Relaxed structures from a DFT study of C on As's site at the As core of the perfect 60° dislocation in GaAs (F-43m)

They can include metastable forms and reference structures, such as a clean host or a free molecule. Learned potentials proposed many of the starting structures, and made any amorphous part.

The defect in the dipole's cell (As287CGa288, charge +1), relaxed in r2SCAN:
576
Lattice="18.9511 -19.7375 -0.8986 22.6495 19.7375 0.508 0 0 16.0337" pbc="T T T"
As 24.822 -0.432 -0.227
As 23.007 -3.709 0.007
Ga 18.302 -2.882 -0.02
Ga 25.317 -2.871 0.012
Ga 23.18 -6.175 0.137
As 16.053 -3.751 0.056
As 20.644 -16.862 0.212
Ga 23.027 -16.031 0.205
As 23.191 -13.563 0.237
As 25.608 -10.279 0.23
Ga 20.928 -9.455 0.221
As 20.871 -6.992 0.158
As 27.959 -6.923 0.205
Ga 16.259 -6.188 0.214
As 30.337 -3.436 0.19
Ga 16.12 -16.034 0.269
As 16.274 -13.58 0.33
Ga 25.557 -12.772 0.252
Ga 18.579 -12.742 0.266
As 18.622 -10.285 0.267
Ga 27.956 -9.444 0.27
Ga 30.302 -5.994 0.272
Ga 14.064 -9.479 0.387
As 14.008 -7.061 0.393
Ga 11.636 -3.026 0.413
As 11.128 -0.648 0.356
As 11.766 -10.248 0.49
Ga 32.881 -2.739 0.497
Ga 9.496 -6.348 0.613
As 9.439 -3.97 0.632
As 7.174 -7.038 0.717
As 40.428 -0.435 0.668
As 33.503 -0.316 0.741
Ga 35.913 0.449 0.697
Ga 5.258 -2.867 0.828
As 36.456 2.875 0.841
Ga 8.16 0.269 1.011
Ga 1.2 0.439 1.05
Ga 32.139 3.978 1.01
Ga 34.435 7.078 0.953
As 5.725 -0.447 1.06
As 8.827 2.704 1.119
As 29.903 3.116 1.149
As 32.129 6.367 1.064
As 11.315 5.994 1.249
Ga 27.565 7.081 1.245
Ga 29.817 10.297 1.166
Ga 11.352 3.439 1.259
Ga 13.65 6.919 1.326
As 13.659 9.442 1.275
As 27.526 9.5 1.261
Ga 16.003 10.27 1.349
Ga 25.349 13.593 1.337
Ga 25.447 3.743 1.418
As 18.406 6.151 1.409
As 25.315 6.189 1.357
Ga 20.713 6.982 1.405
As 20.675 9.445 1.377
Ga 22.981 10.283 1.352
As 23.042 12.741 1.381
As 16.068 12.759 1.356
Ga 18.428 13.558 1.399
As 25.566 16.042 1.403
As 14.441 -0.538 1.538
As 16.251 2.833 1.462
As 23.21 2.859 1.508
Ga 18.553 3.684 1.493
As 18.629 16.024 1.463
Ga 21.005 16.864 1.47
As 21.359 -0.441 1.749
Ga 16.671 0.385 1.668
Ga 23.619 0.418 1.734
As 28.274 -0.357 1.776
As 19.496 -3.716 2.01
Ga 21.78 -2.884 1.978
As 26.6 -3.658 2.061
Ga 14.912 -2.923 2.056
Ga 28.948 -2.772 2.121
Ga 30.269 0.907 2.068
Ga 19.536 -16.025 2.224
Ga 22.041 -12.739 2.241
As 22.093 -10.271 2.229
Ga 24.426 -9.459 2.224
As 17.414 -7.009 2.221
As 24.388 -6.981 2.158
Ga 19.694 -6.171 2.152
Ga 26.716 -6.14 2.184
As 17.197 -16.882 2.263
As 19.709 -13.566 2.266
Ga 15.178 -12.727 2.347
As 29.12 -10.324 2.293
Ga 17.479 -9.457 2.273
As 31.479 -6.889 2.308
As 15.195 -10.294 2.378
Ga 12.87 -6.264 2.413
As 12.728 -3.854 2.406
Ga 10.637 -9.508 2.538
Ga 33.857 -6.123 2.455
As 34.021 -3.636 2.509
As 10.61 -7.113 2.603
Ga 36.459 -2.86 2.574
Ga 6.089 -6.211 2.745
Ga 8.48 -3.098 2.733
As 36.97 -0.426 2.692
Ga 39.352 0.421 2.68
Ga 32.571 0.733 2.788
As 6.178 -3.781 2.851
Ga 35.457 3.806 2.859
As 35.53 6.232 2.939
As 2.284 -0.417 3.044
As 33.169 3.091 2.984
As 9.054 -0.733 3.079
Ga 4.665 0.425 3.066
As 5.209 2.853 3.104
Ga 7.661 3.593 3.123
Ga 30.996 7.123 3.092
As 30.964 9.522 3.149
Ga 28.762 3.907 3.171
As 7.765 6.093 3.156
As 28.718 6.314 3.233
Ga 10.141 6.882 3.232
As 12.666 2.704 3.306
Ga 12.489 10.316 3.258
Ga 26.398 10.307 3.28
As 26.436 12.742 3.33
Ga 13.147 0.237 3.424
As 26.598 2.913 3.429
Ga 14.985 3.635 3.423
As 14.879 6.121 3.355
As 21.882 6.158 3.416
Ga 17.206 6.965 3.399
Ga 24.162 7.006 3.365
As 17.183 9.443 3.363
As 24.116 9.456 3.351
Ga 19.513 10.264 3.381
As 19.581 12.732 3.4
Ga 21.913 13.566 3.394
Ga 24.477 16.885 3.424
As 19.764 2.855 3.524
Ga 22.04 3.701 3.497
As 22.13 16.024 3.456
As 17.893 -0.445 3.719
Ga 20.156 0.408 3.714
Ga 27.043 0.496 3.728
As 24.82 -0.434 3.781
As 23.002 -3.71 4.015
Ga 18.321 -2.88 3.997
Ga 25.314 -2.873 4.02
Ga 23.179 -6.175 4.145
As 16.076 -3.751 4.087
As 20.648 -16.866 4.219
Ga 23.031 -16.036 4.213
As 23.192 -13.567 4.244
As 25.61 -10.288 4.237
Ga 20.926 -9.455 4.229
As 20.87 -6.992 4.166
As 27.958 -6.925 4.213
Ga 16.264 -6.191 4.227
As 30.337 -3.437 4.198
Ga 16.118 -16.034 4.278
As 16.271 -13.579 4.34
Ga 25.561 -12.784 4.258
Ga 18.577 -12.741 4.275
As 18.619 -10.283 4.275
Ga 27.955 -9.447 4.278
Ga 30.301 -5.995 4.28
Ga 14.066 -9.478 4.397
As 14.008 -7.056 4.402
Ga 11.639 -3.015 4.431
As 11.135 -0.642 4.383
As 11.78 -10.279 4.524
Ga 32.88 -2.738 4.505
Ga 9.479 -6.357 4.633
As 7.166 -7.047 4.738
As 9.459 -3.977 4.75
As 40.435 -0.436 4.674
Ga 35.91 0.455 4.705
As 33.501 -0.314 4.75
As 36.451 2.883 4.849
Ga 5.196 -2.859 4.884
Ga 32.137 3.975 5.02
Ga 34.442 7.055 4.973
As 5.718 -0.445 5.08
Ga 8.144 0.317 5.072
Ga 1.208 0.434 5.055
As 8.826 2.731 5.144
As 32.13 6.363 5.075
As 29.902 3.112 5.158
Ga 29.819 10.285 5.176
Ga 11.357 3.444 5.275
As 11.316 5.997 5.258
Ga 13.651 6.92 5.335
Ga 27.564 7.078 5.254
As 13.66 9.443 5.284
As 27.525 9.498 5.27
Ga 25.447 3.742 5.427
As 18.405 6.15 5.418
As 25.314 6.187 5.366
Ga 20.711 6.98 5.415
As 20.672 9.443 5.387
Ga 16.005 10.27 5.358
Ga 22.977 10.281 5.362
As 23.039 12.739 5.392
As 16.07 12.76 5.364
Ga 18.432 13.558 5.406
Ga 25.346 13.588 5.351
As 25.527 16.04 5.431
As 16.248 2.833 5.472
As 23.21 2.858 5.518
Ga 18.552 3.683 5.503
As 18.642 16.024 5.468
Ga 21.025 16.862 5.474
As 14.439 -0.54 5.552
Ga 16.671 0.385 5.677
Ga 23.619 0.418 5.743
As 21.359 -0.442 5.759
As 28.274 -0.358 5.784
As 19.498 -3.716 6.029
Ga 21.782 -2.884 5.991
As 26.599 -3.659 6.068
Ga 14.911 -2.924 6.076
Ga 28.948 -2.773 6.129
Ga 30.269 0.904 6.078
Ga 19.537 -16.027 6.229
Ga 22.042 -12.74 6.247
As 22.093 -10.273 6.235
Ga 24.426 -9.461 6.229
As 17.415 -7.01 6.234
As 24.388 -6.982 6.165
Ga 19.695 -6.172 6.162
Ga 26.716 -6.141 6.191
As 17.198 -16.883 6.269
As 19.709 -13.567 6.271
As 29.12 -10.325 6.302
Ga 17.479 -9.458 6.285
As 31.479 -6.889 6.316
Ga 15.177 -12.725 6.358
As 15.194 -10.291 6.39
Ga 12.869 -6.258 6.422
As 12.723 -3.848 6.429
Ga 33.857 -6.123 6.462
As 34.022 -3.637 6.514
Ga 10.639 -9.506 6.555
As 10.61 -7.11 6.618
Ga 36.462 -2.86 6.575
As 36.972 -0.425 6.696
Ga 39.355 0.42 6.686
Ga 6.089 -6.211 6.774
Ga 8.478 -3.1 6.841
Ga 32.571 0.734 6.799
As 6.174 -3.782 6.873
Ga 35.457 3.806 6.877
As 33.168 3.091 6.995
As 35.531 6.23 6.965
As 9.05 -0.732 7.108
As 2.28 -0.417 7.058
Ga 4.659 0.426 7.087
As 5.208 2.854 7.118
Ga 30.997 7.123 7.102
Ga 7.66 3.596 7.153
Ga 28.763 3.907 7.181
As 7.764 6.094 7.173
As 28.718 6.314 7.241
Ga 10.141 6.88 7.244
As 30.965 9.522 7.162
As 12.663 2.7 7.321
Ga 12.489 10.315 7.267
Ga 26.398 10.306 7.291
As 26.436 12.741 7.343
Ga 13.143 0.232 7.44
As 26.599 2.913 7.438
Ga 14.982 3.632 7.434
As 14.877 6.119 7.364
As 21.882 6.157 7.425
Ga 17.204 6.963 7.408
Ga 24.162 7.006 7.375
As 17.182 9.442 7.372
As 24.116 9.455 7.36
Ga 19.511 10.263 7.391
As 19.58 12.731 7.409
Ga 21.911 13.565 7.405
As 19.762 2.854 7.533
Ga 22.038 3.7 7.506
As 22.125 16.023 7.476
Ga 24.468 16.884 7.462
As 17.889 -0.446 7.729
Ga 20.154 0.406 7.724
Ga 27.045 0.496 7.737
As 24.822 -0.434 7.79
As 23.007 -3.711 8.023
Ga 18.308 -2.882 8.012
Ga 25.318 -2.873 8.028
As 16.058 -3.75 8.114
As 20.645 -16.863 8.228
Ga 23.028 -16.033 8.225
As 25.609 -10.28 8.245
Ga 20.928 -9.456 8.236
As 20.871 -6.993 8.175
As 27.959 -6.923 8.221
Ga 16.26 -6.189 8.237
Ga 23.181 -6.176 8.153
As 30.338 -3.436 8.205
Ga 16.121 -16.035 8.285
As 16.274 -13.58 8.347
As 23.191 -13.564 8.253
Ga 25.557 -12.773 8.266
Ga 18.579 -12.743 8.282
As 18.623 -10.286 8.283
Ga 27.955 -9.444 8.285
Ga 30.302 -5.994 8.288
Ga 14.062 -9.471 8.407
As 14.005 -7.051 8.413
As 11.136 -0.649 8.404
Ga 11.621 -3.034 8.471
Ga 32.882 -2.739 8.511
As 11.769 -10.25 8.557
Ga 9.498 -6.337 8.66
As 40.43 -0.436 8.683
Ga 35.914 0.449 8.712
As 7.177 -7.038 8.759
As 33.504 -0.316 8.758
As 9.436 -3.966 8.861
Ga 5.237 -2.865 8.928
As 36.457 2.874 8.858
Ga 32.139 3.98 9.03
Ga 34.437 7.077 8.992
As 5.715 -0.444 9.097
Ga 8.144 0.282 9.118
Ga 1.202 0.438 9.066
As 32.13 6.368 9.086
As 8.823 2.708 9.167
As 29.903 3.118 9.17
Ga 29.82 10.297 9.187
Ga 11.349 3.431 9.291
As 11.314 5.989 9.269
Ga 13.647 6.915 9.345
Ga 27.566 7.081 9.263
As 13.658 9.439 9.293
As 27.528 9.5 9.28
Ga 25.448 3.743 9.436
As 18.404 6.148 9.426
As 25.316 6.189 9.375
Ga 20.711 6.98 9.424
As 20.673 9.443 9.396
Ga 16.002 10.268 9.367
Ga 22.979 10.282 9.372
As 23.039 12.74 9.402
As 16.067 12.758 9.372
Ga 18.428 13.557 9.414
Ga 25.347 13.591 9.364
As 16.246 2.828 9.482
As 23.211 2.859 9.526
Ga 18.549 3.681 9.512
As 18.63 16.023 9.476
As 25.552 16.041 9.456
Ga 21.007 16.863 9.483
As 14.431 -0.543 9.564
Ga 16.664 0.38 9.688
As 21.361 -0.442 9.767
As 28.275 -0.356 9.793
Ga 23.62 0.419 9.751
As 19.504 -3.717 10.033
Ga 21.786 -2.884 9.996
As 26.602 -3.657 10.077
Ga 14.864 -2.93 10.102
Ga 28.95 -2.771 10.137
Ga 30.27 0.908 10.085
Ga 19.536 -16.025 10.239
As 22.094 -10.271 10.244
Ga 24.426 -9.458 10.239
As 17.414 -7.012 10.241
As 24.389 -6.98 10.174
Ga 19.695 -6.173 10.17
Ga 26.717 -6.139 10.2
As 17.198 -16.883 10.278
As 19.71 -13.566 10.281
Ga 22.042 -12.738 10.256
As 29.119 -10.322 10.309
Ga 17.482 -9.459 10.291
As 31.478 -6.888 10.324
Ga 15.18 -12.724 10.365
As 15.196 -10.29 10.395
Ga 12.848 -6.239 10.421
Ga 33.857 -6.123 10.471
As 12.671 -3.837 10.498
As 34.02 -3.637 10.524
Ga 10.626 -9.442 10.588
Ga 36.458 -2.861 10.587
As 10.581 -7.039 10.688
As 36.971 -0.428 10.706
Ga 39.353 0.42 10.695
Ga 6.08 -6.208 10.795
Ga 32.572 0.732 10.805
As 6.221 -3.789 10.915
Ga 35.459 3.8 10.88
As 33.17 3.089 11.002
As 35.536 6.223 10.966
Ga 8.574 -3.233 11.12
As 2.275 -0.417 11.066
Ga 4.656 0.426 11.103
As 5.206 2.857 11.127
Ga 31 7.135 11.113
As 9.017 -0.794 11.15
Ga 7.656 3.611 11.154
Ga 28.764 3.915 11.191
As 7.762 6.105 11.177
Ga 10.141 6.885 11.25
As 30.97 9.535 11.171
As 12.651 2.671 11.333
As 28.722 6.323 11.251
Ga 12.489 10.316 11.275
Ga 26.4 10.307 11.302
As 26.601 2.918 11.446
Ga 14.97 3.616 11.442
As 14.872 6.108 11.372
As 21.884 6.158 11.433
Ga 17.2 6.957 11.416
Ga 24.164 7.007 11.383
As 17.179 9.438 11.38
As 24.118 9.456 11.37
Ga 19.508 10.26 11.399
As 19.576 12.728 11.417
As 26.432 12.739 11.354
Ga 21.906 13.564 11.412
Ga 13.11 0.188 11.455
As 19.764 2.854 11.541
Ga 22.04 3.701 11.514
As 22.111 16.022 11.479
Ga 24.45 16.887 11.459
As 17.893 -0.446 11.735
Ga 20.156 0.407 11.73
Ga 27.046 0.5 11.745
As 24.823 -0.432 11.798
As 23.008 -3.709 12.032
Ga 18.317 -2.881 12.013
Ga 25.318 -2.871 12.037
As 16.076 -3.758 12.1
As 20.645 -16.862 12.237
Ga 23.027 -16.03 12.232
Ga 20.928 -9.455 12.245
As 20.872 -6.992 12.183
As 27.959 -6.922 12.23
Ga 16.254 -6.196 12.243
Ga 23.181 -6.174 12.162
As 30.338 -3.436 12.214
Ga 16.12 -16.034 12.294
As 23.191 -13.562 12.262
Ga 25.557 -12.772 12.275
Ga 18.58 -12.741 12.291
As 18.623 -10.285 12.292
As 25.609 -10.279 12.254
Ga 27.956 -9.443 12.294
Ga 30.302 -5.994 12.297
As 16.275 -13.58 12.355
Ga 14.066 -9.466 12.412
As 13.995 -7.048 12.414
As 11.107 -0.714 12.414
As 11.781 -10.27 12.541
Ga 11.316 -3.163 12.518
Ga 32.88 -2.739 12.521
Ga 9.487 -5.939 12.669
C 9.49 -3.961 12.726
As 40.428 -0.435 12.692
Ga 35.912 0.449 12.722
As 7.248 -6.973 12.757
As 33.503 -0.316 12.766
Ga 5.179 -2.877 12.912
As 36.456 2.875 12.866
Ga 32.139 3.977 13.037
Ga 34.441 7.063 12.989
As 5.715 -0.454 13.102
Ga 8.155 0.333 13.109
Ga 1.199 0.438 13.074
As 32.131 6.365 13.092
As 8.826 2.746 13.166
As 29.903 3.115 13.176
Ga 29.856 10.352 13.193
Ga 11.351 3.446 13.292
As 11.316 5.999 13.275
Ga 27.578 7.106 13.271
As 13.659 9.442 13.3
As 27.558 9.532 13.287
Ga 25.453 3.754 13.444
As 18.403 6.148 13.434
As 25.327 6.203 13.383
Ga 13.649 6.92 13.351
Ga 20.709 6.979 13.431
As 20.67 9.442 13.404
Ga 16.003 10.269 13.374
Ga 22.975 10.28 13.379
As 23.031 12.737 13.409
As 16.067 12.759 13.381
Ga 18.428 13.557 13.423
Ga 25.336 13.587 13.37
As 16.248 2.828 13.488
As 23.216 2.865 13.534
Ga 18.55 3.681 13.518
As 18.63 16.023 13.486
As 25.51 16.037 13.455
Ga 21.007 16.863 13.493
As 14.438 -0.543 13.56
Ga 16.667 0.381 13.691
As 21.362 -0.438 13.775
As 28.274 -0.356 13.801
Ga 23.622 0.423 13.759
As 19.503 -3.715 14.04
Ga 21.786 -2.882 14.006
As 26.601 -3.657 14.086
Ga 14.867 -2.93 14.058
Ga 28.949 -2.771 14.146
Ga 30.269 0.906 14.095
Ga 19.536 -16.025 14.248
Ga 24.426 -9.458 14.248
As 17.415 -7.012 14.248
As 24.389 -6.979 14.183
Ga 19.695 -6.171 14.177
Ga 26.717 -6.139 14.209
As 17.198 -16.883 14.287
As 19.71 -13.565 14.29
Ga 22.042 -12.738 14.266
As 22.094 -10.271 14.253
As 29.12 -10.321 14.318
Ga 17.482 -9.459 14.301
As 31.478 -6.888 14.333
Ga 15.179 -12.724 14.371
As 15.197 -10.291 14.401
Ga 12.857 -6.265 14.449
As 12.687 -3.863 14.408
Ga 8.664 -3.268 14.437
Ga 10.619 -9.449 14.536
Ga 33.857 -6.123 14.48
As 34.02 -3.637 14.533
As 10.572 -7.044 14.57
Ga 36.457 -2.861 14.597
As 36.97 -0.428 14.715
Ga 39.353 0.42 14.705
Ga 6.088 -6.192 14.756
As 6.288 -3.775 14.837
Ga 32.572 0.733 14.814
Ga 35.459 3.8 14.889
As 33.17 3.09 15.01
As 35.535 6.224 14.972
As 9.065 -0.836 15.063
As 2.271 -0.416 15.075
Ga 4.651 0.427 15.092
As 5.205 2.857 15.133
Ga 30.999 7.131 15.116
Ga 7.655 3.615 15.162
Ga 28.763 3.913 15.196
As 7.761 6.107 15.188
As 30.965 9.531 15.175
As 12.667 2.701 15.331
As 28.721 6.321 15.257
Ga 10.141 6.885 15.258
Ga 12.489 10.316 15.283
Ga 26.404 10.313 15.302
Ga 13.14 0.231 15.442
Ga 14.984 3.633 15.448
As 14.878 6.12 15.379
As 21.884 6.159 15.44
Ga 17.205 6.964 15.424
Ga 24.164 7.01 15.389
As 17.181 9.442 15.388
As 24.121 9.459 15.374
Ga 19.51 10.263 15.407
As 19.576 12.73 15.426
As 26.441 12.746 15.355
Ga 21.906 13.564 15.422
As 19.764 2.855 15.548
As 26.6 2.917 15.454
Ga 22.04 3.702 15.522
As 22.108 16.023 15.492
Ga 24.445 16.888 15.47
As 17.891 -0.445 15.742
Ga 20.155 0.407 15.738
Ga 27.045 0.499 15.753
